Relaxed surfaces of BaVPO6 (P21/c)

Miller indices refer to the conventional cell with roughly a = 5.6 Å, b = 10.1 Å, c = 8.7 Å, beta = 90.9°. A slab's termination, or an adsorbate's site, needn't be the most stable one. Unless it was free, the lattice is the bulk crystal's, which may come from another functional.

A (10-2) slab (12 Ba, 72 O, 12 P and 12 V atoms), relaxed in r2SCAN with the first 40 atoms held:
108
Lattice="10.0255 0 0 0 14.2073 0 0 0 26.3846" pbc="T T F"
O 3.319 5.867 10.137
O 1.694 12.971 10.137
O 8.332 1.909 10.257
O 6.706 9.013 10.257
O 5.688 6.669 10.968
O 9.35 13.772 10.968
O 2.769 1.135 11.208
O 6.315 3.916 11.165
O 2.244 8.239 11.208
O 8.723 11.019 11.165
V 0.879 0.073 11.332
V 4.134 7.176 11.332
O 9.166 3.951 11.517
O 5.872 11.054 11.517
P 8.86 2.475 11.619
P 6.178 9.578 11.619
O 5.195 1.488 11.874
Ba 1.909 4.061 11.859
O 9.844 8.592 11.874
Ba 3.104 11.165 11.859
O 0.182 1.776 12.007
Ba 8.117 6.306 12.022
O 4.831 8.879 12.007
Ba 6.922 13.41 12.022
P 3.847 0.79 12.263
P 1.165 7.893 12.263
O 0.859 6.417 12.364
O 4.153 13.521 12.364
V 5.891 3.192 12.55
V 9.147 10.295 12.55
O 7.782 2.129 12.674
O 3.71 6.452 12.717
O 7.256 9.232 12.674
O 1.302 13.556 12.717
O 4.337 3.699 12.914
O 0.675 10.803 12.914
O 3.319 1.355 13.625
O 1.694 8.459 13.625
O 6.706 4.501 13.745
O 8.332 11.604 13.745
O 1.241 3.661 6.688
O 3.777 10.777 6.686
O 9.383 5.555 7.516
O 5.665 12.657 7.513
O 8.713 1.453 7.717
O 6.324 8.558 7.717
O 5.779 1.067 7.782
O 2.708 5.696 7.775
O 9.259 8.17 7.783
O 2.304 12.8 7.775
V 1.047 4.732 7.862
V 3.969 11.842 7.866
O 5.184 6.006 8.341
O 9.853 13.11 8.342
Ba 3.037 1.505 8.489
P 9.155 6.823 8.485
Ba 1.973 8.607 8.493
P 5.884 13.926 8.481
Ba 6.96 3.56 8.554
Ba 8.076 10.665 8.553
O 4.15 3.841 8.814
P 3.859 5.328 8.777
O 0.862 10.945 8.814
P 1.153 12.432 8.777
V 9.109 0.604 9.019
V 5.928 7.707 9.018
O 7.748 6.597 9.127
O 7.286 13.705 9.132
O 1.196 3.852 9.23
O 3.817 10.954 9.229
O 0.654 1.083 9.422
O 4.359 8.187 9.422
O 0.287 6.665 9.465
O 4.717 13.761 9.451
O 9.729 3.71 14.43
O 5.298 10.803 14.415
O 5.666 2.18 14.459
O 9.371 9.285 14.459
O 2.273 3.766 14.749
O 8.829 6.518 14.653
O 6.207 13.618 14.652
O 2.735 10.873 14.756
V 4.096 2.661 14.863
V 0.916 9.764 14.864
P 6.166 5.039 15.105
O 5.875 6.526 15.067
P 8.871 12.143 15.105
O 9.162 13.63 15.067
Ba 3.063 6.808 15.329
Ba 1.946 13.912 15.327
Ba 8.049 1.759 15.393
P 0.87 3.546 15.4
Ba 6.987 8.862 15.389
P 4.142 10.645 15.396
O 4.84 4.362 15.539
O 0.171 11.466 15.54
V 8.982 5.629 16.016
V 6.059 12.738 16.021
O 0.765 2.197 16.099
O 7.316 4.67 16.107
O 4.245 9.298 16.098
O 7.72 11.775 16.107
O 3.7 1.811 16.164
O 1.31 8.913 16.165
O 0.652 4.814 16.368
O 4.372 11.912 16.367
O 8.789 6.694 17.196
O 6.253 13.81 17.194

A (10-2) slab with H2O added as an adsorbate (12 Ba, 2 H, 73 O, 12 P and 12 V atoms), relaxed in r2SCAN with the first 34 atoms held:
111
Lattice="10.0255 0 0 0 14.2073 0 0 0 26.3846" pbc="T T F"
O 1.241 3.661 6.689
O 3.777 10.777 6.687
O 9.383 5.555 7.517
O 5.665 12.657 7.514
O 8.713 1.453 7.718
O 6.324 8.558 7.718
O 5.779 1.067 7.783
O 2.708 5.696 7.776
O 9.259 8.17 7.784
O 2.304 12.8 7.776
V 1.047 4.732 7.863
V 3.969 11.842 7.867
O 5.184 6.006 8.343
O 9.853 13.11 8.344
Ba 3.037 1.505 8.49
P 9.155 6.823 8.487
Ba 1.973 8.607 8.494
P 5.884 13.926 8.483
Ba 6.96 3.56 8.556
Ba 8.076 10.665 8.555
O 4.15 3.841 8.815
P 3.859 5.328 8.778
O 0.862 10.945 8.816
P 1.153 12.432 8.778
V 9.109 0.604 9.02
V 5.928 7.707 9.019
O 7.748 6.597 9.128
O 7.286 13.705 9.134
O 1.196 3.852 9.231
O 3.817 10.954 9.23
O 0.654 1.083 9.424
O 4.359 8.187 9.423
O 0.287 6.665 9.466
O 4.717 13.761 9.452
O 8.186 1.836 10.226
O 3.389 5.863 10.167
O 6.857 8.938 10.233
O 1.621 12.966 10.17
O 6.165 3.964 11.015
O 5.769 6.688 10.988
O 8.872 11.073 11.03
O 9.267 13.793 11
O 2.649 1.216 11.206
O 8.992 3.993 11.217
O 2.371 8.328 11.199
O 6.058 11.097 11.23
V 0.772 0.129 11.333
V 4.24 7.235 11.329
P 8.73 2.538 11.522
P 6.316 9.639 11.533
O 5.041 1.644 11.886
O 0.047 1.863 11.932
Ba 1.693 4.19 11.863
Ba 8.312 6.434 11.902
O 10.006 8.758 11.884
O 4.97 8.964 11.934
Ba 3.335 11.292 11.857
Ba 6.737 13.523 11.99
P 3.697 0.98 12.311
P 1.322 8.085 12.304
V 5.722 3.378 12.462
V 9.334 10.49 12.472
O 7.65 2.286 12.598
O 1.027 6.638 12.611
O 7.393 9.383 12.611
O 3.992 13.742 12.635
O 4.2 3.938 12.786
O 3.827 6.635 12.781
O 0.833 11.048 12.774
O 1.181 13.753 12.795
O 3.11 1.696 13.593
O 6.559 4.774 13.597
O 1.913 8.789 13.586
O 8.509 11.897 13.617
O 9.908 3.94 14.071
O 5.203 11.026 14.075
O 5.549 2.42 14.36
O 9.514 9.541 14.373
O 8.741 6.785 14.554
V 4.007 2.916 14.833
O 2.308 4.116 14.815
V 1.047 10.016 14.839
O 2.766 11.163 14.794
O 6.277 13.887 14.762
P 6.113 5.283 14.989
O 5.837 6.768 15.033
P 8.967 12.376 15.018
O 9.196 13.868 15.103
P 0.838 3.818 15.244
P 4.228 10.829 15.222
Ba 8.052 2.028 15.254
Ba 3.088 7.002 15.279
Ba 7.081 9.044 15.258
Ba 1.932 14.132 15.287
O 4.821 4.591 15.5
O 0.268 11.716 15.473
O 0.693 2.48 15.944
O 7.307 4.904 15.949
O 4.369 9.456 15.853
V 8.864 5.964 15.962
O 7.798 11.919 15.985
O 1.376 9.144 16.143
V 6.197 12.922 16.079
O 3.679 2.054 16.151
O 0.438 5.037 16.228
O 4.621 11.967 16.292
O 8.63 7.078 17.093
O 6.318 13.873 17.369
O 6.584 2.382 17.548
H 5.799 2.933 17.479
H 6.262 1.473 17.693

A (10-2) slab with H2O added as an adsorbate (12 Ba, 2 H, 73 O, 12 P and 12 V atoms), relaxed in r2SCAN with the first 34 atoms held:
111
Lattice="10.0255 0 0 0 14.2073 0 0 0 26.3846" pbc="T T F"
O 1.241 3.661 6.689
O 3.777 10.777 6.687
O 9.383 5.555 7.517
O 5.665 12.657 7.514
O 8.713 1.453 7.718
O 6.324 8.558 7.718
O 5.779 1.067 7.783
O 2.708 5.696 7.776
O 9.259 8.17 7.784
O 2.304 12.8 7.776
V 1.047 4.732 7.863
V 3.969 11.842 7.867
O 5.184 6.006 8.343
O 9.853 13.11 8.344
Ba 3.037 1.505 8.49
P 9.155 6.823 8.487
Ba 1.973 8.607 8.494
P 5.884 13.926 8.483
Ba 6.96 3.56 8.556
Ba 8.076 10.665 8.555
O 4.15 3.841 8.815
P 3.859 5.328 8.778
O 0.862 10.945 8.816
P 1.153 12.432 8.778
V 9.109 0.604 9.02
V 5.928 7.707 9.019
O 7.748 6.597 9.128
O 7.286 13.705 9.134
O 1.196 3.852 9.231
O 3.817 10.954 9.23
O 0.654 1.083 9.424
O 4.359 8.187 9.423
O 0.287 6.665 9.466
O 4.717 13.761 9.452
O 8.179 1.834 10.231
O 3.386 5.861 10.168
O 6.864 8.924 10.238
O 1.622 12.966 10.169
O 6.142 3.95 11.011
O 5.765 6.68 10.991
O 8.877 11.075 11.018
O 9.269 13.795 10.99
O 2.644 1.22 11.209
O 8.972 3.994 11.226
O 2.373 8.324 11.207
O 6.055 11.085 11.212
V 0.773 0.133 11.333
V 4.236 7.226 11.338
P 8.717 2.536 11.532
P 6.317 9.632 11.532
O 5.036 1.634 11.898
O 0.039 1.866 11.936
Ba 1.669 4.207 11.869
Ba 8.302 6.44 11.916
O 10.008 8.765 11.884
O 4.975 8.958 11.945
Ba 3.336 11.284 11.86
Ba 6.733 13.521 11.909
P 3.689 0.97 12.315
P 1.322 8.09 12.312
V 5.698 3.375 12.46
V 9.336 10.493 12.462
O 7.637 2.282 12.608
O 1.013 6.647 12.617
O 7.396 9.39 12.612
O 3.98 13.729 12.623
O 4.166 3.921 12.772
O 3.828 6.633 12.791
O 0.834 11.054 12.774
O 1.178 13.751 12.791
O 3.104 1.675 13.602
O 6.515 4.798 13.573
O 1.911 8.807 13.589
O 8.508 11.898 13.592
O 9.801 3.91 14.103
O 5.21 11.061 14.077
O 5.52 2.446 14.385
O 9.514 9.547 14.377
O 8.743 6.753 14.594
O 6.333 13.895 14.56
V 3.961 2.931 14.83
O 2.217 4.063 14.799
V 1.045 10.041 14.83
O 2.774 11.207 14.8
P 6.07 5.287 14.972
P 8.962 12.398 14.985
O 5.867 6.783 15.051
O 9.207 13.887 15.052
P 0.762 3.739 15.241
P 4.245 10.934 15.241
Ba 7.959 1.954 15.26
Ba 7.078 9.083 15.257
Ba 1.933 14.114 15.291
O 4.743 4.64 15.443
Ba 3.16 7.121 15.366
O 0.252 11.733 15.464
O 0.631 2.382 15.911
O 7.24 4.834 15.937
O 7.777 11.978 15.949
V 8.81 5.887 15.977
O 4.417 9.605 15.956
V 6.224 13.061 15.96
O 1.384 9.198 16.149
O 3.627 2.095 16.16
O 4.617 12.159 16.229
O 0.346 4.898 16.3
O 8.592 6.965 17.143
O 6.463 14.168 17.099
H 1.774 5.286 17.476
H 3.23 4.871 17.722
O 2.661 5.645 17.66

A (10-2) slab with H2O added as an adsorbate (12 Ba, 2 H, 73 O, 12 P and 12 V atoms), relaxed in r2SCAN with the first 34 atoms held:
111
Lattice="10.0255 0 0 0 14.2073 0 0 0 26.3846" pbc="T T F"
O 1.241 3.661 6.689
O 3.777 10.777 6.687
O 9.383 5.555 7.517
O 5.665 12.657 7.514
O 8.713 1.453 7.718
O 6.324 8.558 7.718
O 5.779 1.067 7.783
O 2.708 5.696 7.776
O 9.259 8.17 7.784
O 2.304 12.8 7.776
V 1.047 4.732 7.863
V 3.969 11.842 7.867
O 5.184 6.006 8.343
O 9.853 13.11 8.344
Ba 3.037 1.505 8.49
P 9.155 6.823 8.487
Ba 1.973 8.607 8.494
P 5.884 13.926 8.483
Ba 6.96 3.56 8.556
Ba 8.076 10.665 8.555
O 4.15 3.841 8.815
P 3.859 5.328 8.778
O 0.862 10.945 8.816
P 1.153 12.432 8.778
V 9.109 0.604 9.02
V 5.928 7.707 9.019
O 7.748 6.597 9.128
O 7.286 13.705 9.134
O 1.196 3.852 9.231
O 3.817 10.954 9.23
O 0.654 1.083 9.424
O 4.359 8.187 9.423
O 0.287 6.665 9.466
O 4.717 13.761 9.452
O 8.19 1.838 10.224
O 3.39 5.863 10.167
O 6.858 8.938 10.233
O 1.62 12.965 10.17
O 6.171 3.963 11.014
O 5.769 6.688 10.988
O 8.875 11.07 11.029
O 9.266 13.793 11
O 2.65 1.21 11.204
O 8.995 3.992 11.222
O 2.373 8.328 11.199
O 6.062 11.097 11.232
V 0.773 0.126 11.333
V 4.241 7.236 11.33
P 8.733 2.535 11.522
P 6.319 9.638 11.535
O 5.04 1.645 11.878
O 0.051 1.861 11.932
Ba 1.697 4.187 11.863
Ba 8.313 6.432 11.9
O 10.007 8.754 11.885
O 4.971 8.965 11.934
Ba 3.34 11.294 11.856
Ba 6.74 13.521 12.002
P 3.698 0.98 12.309
P 1.324 8.08 12.303
V 5.726 3.375 12.46
V 9.341 10.487 12.47
O 7.654 2.278 12.597
O 1.029 6.632 12.604
O 7.395 9.38 12.612
O 3.998 13.744 12.64
O 4.207 3.941 12.788
O 3.829 6.635 12.781
O 0.841 11.044 12.767
O 1.182 13.751 12.795
O 3.109 1.7 13.587
O 6.57 4.762 13.598
O 1.913 8.78 13.588
O 8.518 11.9 13.613
O 9.917 3.939 14.072
O 5.213 11.026 14.075
O 5.552 2.41 14.351
O 9.519 9.544 14.373
O 8.752 6.781 14.551
V 4.014 2.912 14.829
O 2.318 4.114 14.816
V 1.055 10.012 14.838
O 2.775 11.151 14.789
O 6.269 13.881 14.807
P 6.123 5.274 14.99
O 5.849 6.758 15.03
P 8.973 12.371 15.017
O 9.192 13.864 15.11
Ba 8.062 2.034 15.25
P 0.848 3.818 15.246
P 4.237 10.813 15.218
Ba 3.096 6.996 15.28
Ba 7.093 9.031 15.26
Ba 1.93 14.135 15.285
O 4.833 4.58 15.499
O 0.281 11.718 15.465
O 4.374 9.429 15.828
O 0.699 2.481 15.947
O 7.322 4.895 15.947
V 8.874 5.96 15.959
O 7.81 11.898 15.983
O 3.687 2.049 16.148
O 1.379 9.144 16.145
V 6.203 12.888 16.102
O 0.45 5.039 16.228
O 4.63 11.928 16.306
O 8.634 7.077 17.087
O 6.325 13.81 17.414
O 6.547 2.285 17.519
H 5.716 2.767 17.454
H 6.296 1.353 17.677

A (10-2) slab with H2O added as an adsorbate (12 Ba, 2 H, 73 O, 12 P and 12 V atoms), relaxed in r2SCAN with the first 34 atoms held:
111
Lattice="10.0255 0 0 0 14.2073 0 0 0 26.3846" pbc="T T F"
O 1.241 3.661 6.689
O 3.777 10.777 6.687
O 9.383 5.555 7.517
O 5.665 12.657 7.514
O 8.713 1.453 7.718
O 6.324 8.558 7.718
O 5.779 1.067 7.783
O 2.708 5.696 7.776
O 9.259 8.17 7.784
O 2.304 12.8 7.776
V 1.047 4.732 7.863
V 3.969 11.842 7.867
O 5.184 6.006 8.343
O 9.853 13.11 8.344
Ba 3.037 1.505 8.49
P 9.155 6.823 8.487
Ba 1.973 8.607 8.494
P 5.884 13.926 8.483
Ba 6.96 3.56 8.556
Ba 8.076 10.665 8.555
O 4.15 3.841 8.815
P 3.859 5.328 8.778
O 0.862 10.945 8.816
P 1.153 12.432 8.778
V 9.109 0.604 9.02
V 5.928 7.707 9.019
O 7.748 6.597 9.128
O 7.286 13.705 9.134
O 1.196 3.852 9.231
O 3.817 10.954 9.23
O 0.654 1.083 9.424
O 4.359 8.187 9.423
O 0.287 6.665 9.466
O 4.717 13.761 9.452
O 8.181 1.834 10.232
O 3.388 5.861 10.168
O 6.865 8.925 10.237
O 1.622 12.966 10.169
O 6.15 3.952 11.015
O 5.767 6.681 10.991
O 8.88 11.071 11.019
O 9.27 13.793 10.99
O 2.645 1.217 11.208
O 8.977 3.992 11.227
O 2.374 8.325 11.208
O 6.058 11.085 11.214
V 0.774 0.131 11.332
V 4.237 7.227 11.339
P 8.722 2.535 11.532
P 6.319 9.632 11.532
O 5.035 1.638 11.893
O 0.043 1.863 11.935
Ba 1.676 4.202 11.869
Ba 8.304 6.439 11.913
O 10.009 8.762 11.887
O 4.976 8.959 11.943
Ba 3.339 11.284 11.86
Ba 6.736 13.522 11.91
P 3.691 0.972 12.313
P 1.324 8.087 12.313
V 5.703 3.375 12.462
V 9.339 10.492 12.463
O 7.643 2.279 12.609
O 1.018 6.643 12.618
O 7.397 9.388 12.613
O 3.982 13.733 12.628
O 4.176 3.927 12.776
O 3.832 6.636 12.793
O 0.838 11.052 12.772
O 1.18 13.748 12.79
O 3.103 1.681 13.598
O 6.527 4.787 13.584
O 1.913 8.804 13.591
O 8.515 11.9 13.592
O 9.823 3.91 14.098
O 5.209 11.055 14.073
O 5.524 2.435 14.381
O 9.517 9.548 14.378
O 8.746 6.754 14.589
O 6.34 13.891 14.561
V 3.968 2.924 14.831
O 2.234 4.067 14.808
V 1.049 10.037 14.832
O 2.776 11.206 14.803
P 6.081 5.281 14.981
P 8.969 12.397 14.986
O 5.869 6.776 15.055
O 9.214 13.887 15.054
P 0.775 3.747 15.245
P 4.249 10.929 15.24
Ba 7.969 1.956 15.258
Ba 7.081 9.078 15.259
Ba 1.94 14.107 15.287
Ba 3.157 7.109 15.363
O 4.761 4.624 15.457
O 0.259 11.732 15.463
O 0.638 2.396 15.924
O 7.256 4.838 15.945
O 7.784 11.977 15.95
V 8.821 5.898 15.978
O 4.419 9.601 15.956
V 6.23 13.06 15.962
O 3.634 2.086 16.159
O 1.387 9.193 16.151
O 4.626 12.153 16.228
O 0.361 4.918 16.292
O 8.6 6.985 17.135
O 6.468 14.168 17.1
H 1.853 5.237 17.516
H 3.314 4.786 17.605
O 2.756 5.57 17.645

A (10-2) slab with NH3 added as an adsorbate (12 Ba, 3 H, 1 N, 72 O, 12 P and 12 V atoms), relaxed in r2SCAN with the first 34 atoms held:
112
Lattice="10.0255 0 0 0 14.2073 0 0 0 26.3846" pbc="T T F"
O 1.241 3.661 6.689
O 3.777 10.777 6.687
O 9.383 5.555 7.517
O 5.665 12.657 7.514
O 8.713 1.453 7.718
O 6.324 8.558 7.718
O 5.779 1.067 7.783
O 2.708 5.696 7.776
O 9.259 8.17 7.784
O 2.304 12.8 7.776
V 1.047 4.732 7.863
V 3.969 11.842 7.867
O 5.184 6.006 8.343
O 9.853 13.11 8.344
Ba 3.037 1.505 8.49
P 9.155 6.823 8.487
Ba 1.973 8.607 8.494
P 5.884 13.926 8.483
Ba 6.96 3.56 8.556
Ba 8.076 10.665 8.555
O 4.15 3.841 8.815
P 3.859 5.328 8.778
O 0.862 10.945 8.816
P 1.153 12.432 8.778
V 9.109 0.604 9.02
V 5.928 7.707 9.019
O 7.748 6.597 9.128
O 7.286 13.705 9.134
O 1.196 3.852 9.231
O 3.817 10.954 9.23
O 0.654 1.083 9.424
O 4.359 8.187 9.423
O 0.287 6.665 9.466
O 4.717 13.761 9.452
O 8.177 1.833 10.231
O 3.387 5.862 10.167
O 6.863 8.928 10.237
O 1.621 12.966 10.169
O 6.14 3.95 11.014
O 5.767 6.682 10.99
O 8.877 11.075 11.02
O 9.268 13.795 10.99
O 2.642 1.218 11.21
O 8.97 3.994 11.222
O 2.373 8.325 11.208
O 6.054 11.087 11.216
V 0.772 0.133 11.333
V 4.237 7.226 11.337
P 8.717 2.536 11.53
P 6.317 9.633 11.532
O 5.032 1.635 11.901
O 0.039 1.866 11.932
Ba 1.669 4.206 11.867
Ba 8.302 6.44 11.918
O 10.008 8.765 11.886
O 4.976 8.958 11.946
Ba 3.335 11.283 11.863
Ba 6.731 13.526 11.908
P 3.686 0.972 12.318
P 1.323 8.092 12.314
V 5.694 3.377 12.463
V 9.335 10.494 12.464
O 7.639 2.282 12.607
O 1.017 6.649 12.625
O 7.396 9.389 12.611
O 3.975 13.732 12.631
O 4.164 3.925 12.773
O 3.83 6.627 12.786
O 0.832 11.056 12.777
O 1.174 13.751 12.791
O 3.098 1.681 13.602
O 6.515 4.796 13.578
O 1.912 8.812 13.589
O 8.507 11.897 13.597
O 9.824 3.906 14.087
O 5.205 11.053 14.087
O 5.519 2.444 14.385
O 9.513 9.545 14.379
O 8.734 6.756 14.598
O 6.332 13.893 14.565
V 3.961 2.927 14.84
O 2.228 4.07 14.822
V 1.043 10.036 14.836
O 2.77 11.204 14.81
P 6.069 5.284 14.978
P 8.96 12.394 14.991
O 5.859 6.779 15.054
O 9.205 13.884 15.059
P 0.765 3.743 15.244
Ba 7.065 9.079 15.25
Ba 7.964 1.957 15.251
P 4.24 10.927 15.252
Ba 1.932 14.113 15.284
Ba 3.136 7.09 15.354
O 4.747 4.631 15.452
O 0.25 11.729 15.47
O 0.629 2.385 15.913
O 7.242 4.836 15.941
V 8.81 5.891 15.981
O 4.41 9.6 15.969
O 7.775 11.975 15.954
V 6.222 13.058 15.965
O 3.632 2.076 16.161
O 1.378 9.19 16.155
O 4.617 12.153 16.238
O 0.335 4.9 16.292
O 6.46 14.161 17.108
O 8.596 6.966 17.153
H 1.858 5.358 17.779
H 3.434 4.987 17.94
N 2.783 5.767 17.897
H 2.792 6.207 18.811

A (10-2) slab with NH3 added as an adsorbate (12 Ba, 3 H, 1 N, 72 O, 12 P and 12 V atoms), relaxed in r2SCAN with the first 34 atoms held:
112
Lattice="10.0255 0 0 0 14.2073 0 0 0 26.3846" pbc="T T F"
O 1.241 3.661 6.689
O 3.777 10.777 6.687
O 9.383 5.555 7.517
O 5.665 12.657 7.514
O 8.713 1.453 7.718
O 6.324 8.558 7.718
O 5.779 1.067 7.783
O 2.708 5.696 7.776
O 9.259 8.17 7.784
O 2.304 12.8 7.776
V 1.047 4.732 7.863
V 3.969 11.842 7.867
O 5.184 6.006 8.343
O 9.853 13.11 8.344
Ba 3.037 1.505 8.49
P 9.155 6.823 8.487
Ba 1.973 8.607 8.494
P 5.884 13.926 8.483
Ba 6.96 3.56 8.556
Ba 8.076 10.665 8.555
O 4.15 3.841 8.815
P 3.859 5.328 8.778
O 0.862 10.945 8.816
P 1.153 12.432 8.778
V 9.109 0.604 9.02
V 5.928 7.707 9.019
O 7.748 6.597 9.128
O 7.286 13.705 9.134
O 1.196 3.852 9.231
O 3.817 10.954 9.23
O 0.654 1.083 9.424
O 4.359 8.187 9.423
O 0.287 6.665 9.466
O 4.717 13.761 9.452
O 8.181 1.833 10.231
O 3.387 5.86 10.168
O 6.863 8.928 10.236
O 1.622 12.965 10.169
O 6.148 3.949 11.017
O 5.769 6.681 10.988
O 8.88 11.07 11.021
O 9.27 13.792 10.99
O 2.645 1.218 11.21
O 8.978 3.991 11.227
O 2.375 8.323 11.21
O 6.056 11.086 11.22
V 0.774 0.129 11.332
V 4.239 7.224 11.336
P 8.722 2.533 11.531
P 6.318 9.631 11.532
O 5.036 1.634 11.899
O 0.043 1.862 11.933
Ba 1.677 4.198 11.873
Ba 8.306 6.435 11.917
O 10.009 8.76 11.889
O 4.977 8.956 11.945
Ba 3.338 11.28 11.865
Ba 6.735 13.523 11.911
P 3.689 0.971 12.316
P 1.325 8.087 12.316
V 5.703 3.373 12.466
V 9.338 10.489 12.465
O 7.644 2.277 12.608
O 1.021 6.643 12.623
O 7.397 9.385 12.611
O 3.978 13.731 12.629
O 4.175 3.923 12.78
O 3.834 6.626 12.787
O 0.835 11.051 12.778
O 1.177 13.747 12.79
O 3.103 1.68 13.601
O 6.529 4.786 13.587
O 1.913 8.805 13.593
O 8.51 11.894 13.598
O 9.846 3.896 14.087
O 5.207 11.044 14.087
O 5.528 2.432 14.384
O 9.514 9.542 14.381
O 8.741 6.755 14.596
O 6.336 13.887 14.564
V 3.972 2.918 14.841
O 2.244 4.07 14.832
V 1.045 10.031 14.838
O 2.772 11.201 14.813
P 6.081 5.276 14.985
P 8.965 12.392 14.991
O 5.864 6.769 15.062
O 9.211 13.881 15.058
Ba 7.978 1.956 15.249
Ba 7.066 9.076 15.247
P 0.78 3.747 15.253
P 4.242 10.922 15.253
Ba 1.941 14.104 15.284
Ba 3.134 7.074 15.357
O 4.762 4.617 15.461
O 0.254 11.725 15.47
O 0.64 2.395 15.932
O 7.256 4.833 15.951
V 8.818 5.898 15.985
O 4.41 9.595 15.973
O 7.779 11.973 15.955
V 6.226 13.055 15.965
O 3.643 2.064 16.161
O 1.379 9.185 16.157
O 4.621 12.15 16.237
O 0.347 4.917 16.286
O 6.464 14.161 17.105
O 8.603 6.98 17.152
H 1.906 5.338 17.823
H 3.477 4.923 17.861
N 2.847 5.718 17.89
H 2.938 6.136 18.808

A (10-2) slab (12 Ba, 72 O, 12 P and 12 V atoms), relaxed in r2SCAN with the first 34 atoms held:
108
Lattice="10.0255 0 0 0 14.2073 0 0 0 26.3846" pbc="T T F"
O 1.241 3.661 6.689
O 3.777 10.777 6.687
O 9.383 5.555 7.517
O 5.665 12.657 7.514
O 8.713 1.453 7.718
O 6.324 8.558 7.718
O 5.779 1.067 7.783
O 2.708 5.696 7.776
O 9.259 8.17 7.784
O 2.304 12.8 7.776
V 1.047 4.732 7.863
V 3.969 11.842 7.867
O 5.184 6.006 8.343
O 9.853 13.11 8.344
Ba 3.037 1.505 8.49
P 9.155 6.823 8.487
Ba 1.973 8.607 8.494
P 5.884 13.926 8.483
Ba 6.96 3.56 8.556
Ba 8.076 10.665 8.555
O 4.15 3.841 8.815
P 3.859 5.328 8.778
O 0.862 10.945 8.816
P 1.153 12.432 8.778
V 9.109 0.604 9.02
V 5.928 7.707 9.019
O 7.748 6.597 9.128
O 7.286 13.705 9.134
O 1.196 3.852 9.231
O 3.817 10.954 9.23
O 0.654 1.083 9.424
O 4.359 8.187 9.423
O 0.287 6.665 9.466
O 4.717 13.761 9.452
O 8.175 1.827 10.235
O 3.389 5.862 10.168
O 6.865 8.927 10.235
O 1.623 12.966 10.168
O 6.152 3.96 11.021
O 5.768 6.684 10.988
O 8.886 11.064 11.02
O 9.27 13.789 10.99
O 2.642 1.219 11.204
O 8.978 3.987 11.215
O 2.372 8.322 11.206
O 6.062 11.089 11.212
V 0.773 0.129 11.333
V 4.241 7.232 11.333
P 8.719 2.533 11.531
P 6.321 9.635 11.53
O 5.031 1.649 11.895
O 0.039 1.86 11.935
Ba 1.672 4.189 11.866
Ba 8.309 6.43 11.911
O 10.01 8.754 11.896
O 4.976 8.962 11.936
Ba 3.343 11.292 11.865
Ba 6.733 13.53 11.916
P 3.686 0.983 12.314
P 1.329 8.087 12.316
V 5.7 3.386 12.469
V 9.341 10.491 12.469
O 7.644 2.286 12.612
O 1.035 6.643 12.639
O 7.397 9.39 12.611
O 3.979 13.745 12.635
O 4.173 3.94 12.777
O 3.836 6.641 12.79
O 0.842 11.045 12.775
O 1.178 13.747 12.791
O 3.092 1.699 13.591
O 6.518 4.8 13.593
O 1.924 8.805 13.591
O 8.522 11.904 13.594
O 9.847 3.936 14.069
O 5.195 11.044 14.068
O 5.521 2.442 14.383
O 9.52 9.547 14.384
O 8.705 6.782 14.564
O 6.334 13.886 14.566
V 3.965 2.929 14.84
O 2.249 4.101 14.813
V 1.052 10.034 14.841
O 2.768 11.206 14.813
P 6.07 5.292 14.991
P 8.971 12.397 14.992
O 5.825 6.783 15.064
O 9.215 13.888 15.063
P 0.777 3.805 15.242
P 4.24 10.91 15.241
Ba 7.978 1.969 15.259
Ba 3.077 7.017 15.287
Ba 7.065 9.072 15.259
Ba 1.939 14.122 15.287
O 4.756 4.624 15.47
O 0.26 11.73 15.471
O 0.618 2.469 15.944
O 7.257 4.868 15.948
O 4.399 9.572 15.939
V 8.814 5.945 15.964
O 7.785 11.974 15.95
V 6.227 13.049 15.966
O 3.624 2.059 16.144
O 1.391 9.165 16.145
O 0.382 5.02 16.234
O 4.634 12.122 16.237
O 8.582 7.049 17.106
O 6.458 14.152 17.108

A (100) slab (8 Ba, 48 O, 8 P and 8 V atoms), relaxed in r2SCAN:
72
Lattice="8.6914 0 0 0 10.0255 0 0 0 27.1261" pbc="T T F"
O 2.425 5.223 7.983
O 6.77 9.815 7.983
O 7.328 2.333 8.09
O 2.982 2.68 8.09
O 7.611 5.311 8.496
O 3.265 9.727 8.496
P 6.837 1.019 8.829
P 2.491 3.994 8.829
V 3.611 1.202 9.019
V 7.957 3.81 9.019
O 5.387 1.468 9.332
O 1.042 3.545 9.332
Ba 3.586 6.983 9.761
Ba 7.932 8.055 9.761
O 7.701 0.765 10.06
O 3.355 4.248 10.06
O 2.94 1.398 10.491
O 7.286 3.615 10.491
O 1.406 6.197 11.191
O 5.752 8.841 11.191
O 5.447 5.984 11.376
O 1.102 9.055 11.376
Ba 0.64 1.834 11.711
Ba 4.986 3.179 11.711
O 7.716 6.7 12.245
O 3.37 8.338 12.245
O 4.463 0.707 12.535
O 0.117 4.306 12.535
V 0.748 5.843 12.64
P 6.267 6.244 12.618
P 1.921 8.795 12.618
V 5.094 9.195 12.64
O 1.959 0.091 13.458
O 6.305 4.922 13.458
O 5.676 7.362 13.513
O 1.33 7.676 13.513
O 7.252 2.349 13.613
O 2.907 2.664 13.613
O 2.277 5.104 13.668
O 6.623 9.934 13.668
V 3.489 0.83 14.486
P 6.662 1.231 14.508
P 2.316 3.782 14.508
V 7.835 4.183 14.486
O 8.465 5.72 14.591
O 4.119 9.318 14.591
O 5.212 1.687 14.881
O 0.867 3.325 14.881
Ba 3.597 6.846 15.415
Ba 7.942 8.192 15.415
O 7.481 0.971 15.75
O 3.135 4.042 15.75
O 2.831 1.185 15.935
O 7.176 3.828 15.935
O 1.297 6.41 16.635
O 5.643 8.628 16.635
O 5.228 5.777 17.067
O 0.882 9.261 17.067
Ba 0.651 1.97 17.365
Ba 4.996 3.043 17.365
O 7.541 6.481 17.794
O 3.195 8.557 17.794
V 0.626 6.215 18.107
V 4.972 8.823 18.107
P 6.091 6.032 18.297
P 1.745 9.007 18.297
O 5.317 0.299 18.63
O 0.972 4.714 18.63
O 5.6 7.346 19.037
O 1.255 7.693 19.037
O 1.812 0.211 19.143
O 6.158 4.802 19.143
